Relaxed point defects in W3TeAl2Li2O16 (P1)

Each is one defect in a periodic cell, named by the atoms that it adds and removes. Nearby atoms may have rearranged, and its site needn't be the most stable one. Unless it was free, the lattice is the bulk crystal's, which may come from another functional.

One O vacancy (Al8Li8O63Te4W12), relaxed in r2SCAN:
95
Lattice="-8.9525 -5.469 0.0195 -18.045 0.227 -0.0193 0.1775 -5.5335 -9.717" pbc="T T T"
W -8.881 -9.979 -9.656
W -13.374 -9.888 -9.671
W -22.452 -9.788 -9.686
W -17.865 -9.846 -9.701
Li -20.072 -7.199 -9.707
Al -15.609 -7.201 -9.7
Li -11.027 -7.265 -9.637
O -16.609 -8.752 -9.066
O -7.646 -8.818 -9.063
O -21.134 -8.864 -8.868
O -12.092 -8.925 -8.851
O -7.811 -6.098 -8.842
O -3.292 -6.11 -8.823
O -16.922 -6.017 -8.786
O -12.336 -5.989 -8.809
O -5.346 -4.829 -8.183
O -0.969 -4.798 -8.182
O -14.425 -4.701 -8.205
O -18.946 -7.841 -8.146
O -5.534 -7.442 -8.141
O -14.561 -7.321 -8.148
O -9.887 -4.906 -8.126
O -9.972 -7.666 -7.955
Al -20.146 -8.981 -7.296
Li -15.571 -9.031 -7.275
Al -11.066 -9.036 -7.26
Li -24.638 -8.845 -7.291
W -4.235 -6.49 -7.335
W -13.264 -6.385 -7.32
Te -17.951 -6.529 -7.211
Te -8.826 -6.413 -7.218
O -12.19 -7.613 -6.587
O -21.154 -7.466 -6.619
O -3.324 -4.852 -6.456
O -12.397 -4.718 -6.467
O -16.556 -7.512 -6.448
O -7.604 -7.536 -6.37
O -7.875 -4.871 -6.372
O -16.789 -4.676 -6.206
O -9.895 -6.062 -5.692
O -5.341 -6.09 -5.679
O -14.39 -5.988 -5.678
O -1.069 -3.668 -5.699
O -10.137 -3.382 -5.73
O -5.513 -3.223 -5.532
O -14.555 -3.076 -5.517
Al -15.618 -7.264 -4.893
Al -24.626 -7.036 -4.856
W -8.951 -4.412 -4.861
Li -11.095 -7.257 -4.76
W -4.445 -4.455 -4.819
W -13.532 -4.353 -4.814
W -17.758 -4.18 -4.813
Li -20.295 -7.324 -4.735
O -7.751 -3.257 -4.221
O -16.997 -6.002 -4.076
O -16.719 -2.979 -4.069
O -7.856 -6.062 -3.96
O -3.133 -3.503 -4.013
O -12.203 -3.419 -3.994
O -12.409 -6.005 -3.926
O -21.375 -5.899 -3.948
O -9.941 -4.84 -3.262
O -5.399 -4.814 -3.329
O -18.936 -4.739 -3.287
O -14.492 -4.707 -3.329
O -5.697 -1.858 -3.308
O -14.668 -1.72 -3.296
O -10.125 -2.104 -3.179
O -1.053 -2.208 -3.136
Al -20.219 -3.354 -2.452
W -13.354 -6.406 -2.434
W -22.325 -6.262 -2.441
Te -17.967 -6.295 -2.368
Li -6.758 -3.552 -2.416
Al -11.218 -3.477 -2.41
Te -8.87 -6.408 -2.329
Li -15.708 -3.376 -2.349
O -3.32 -2.173 -1.761
O -12.325 -2.049 -1.751
O -12.454 -4.742 -1.59
O -21.469 -4.616 -1.605
O -7.759 -1.952 -1.602
O -7.936 -4.904 -1.49
O -16.98 -4.774 -1.507
O -16.759 -1.858 -1.537
O -10.185 -3.419 -0.871
O -19.22 -3.333 -0.889
O -10.052 -0.506 -0.85
O -1.027 -0.62 -0.848
O -5.506 -0.542 -0.828
O -14.519 -0.432 -0.829
O -5.637 -3.237 -0.671
O -14.629 -3.124 -0.657
Al -6.777 -1.793 -0.019
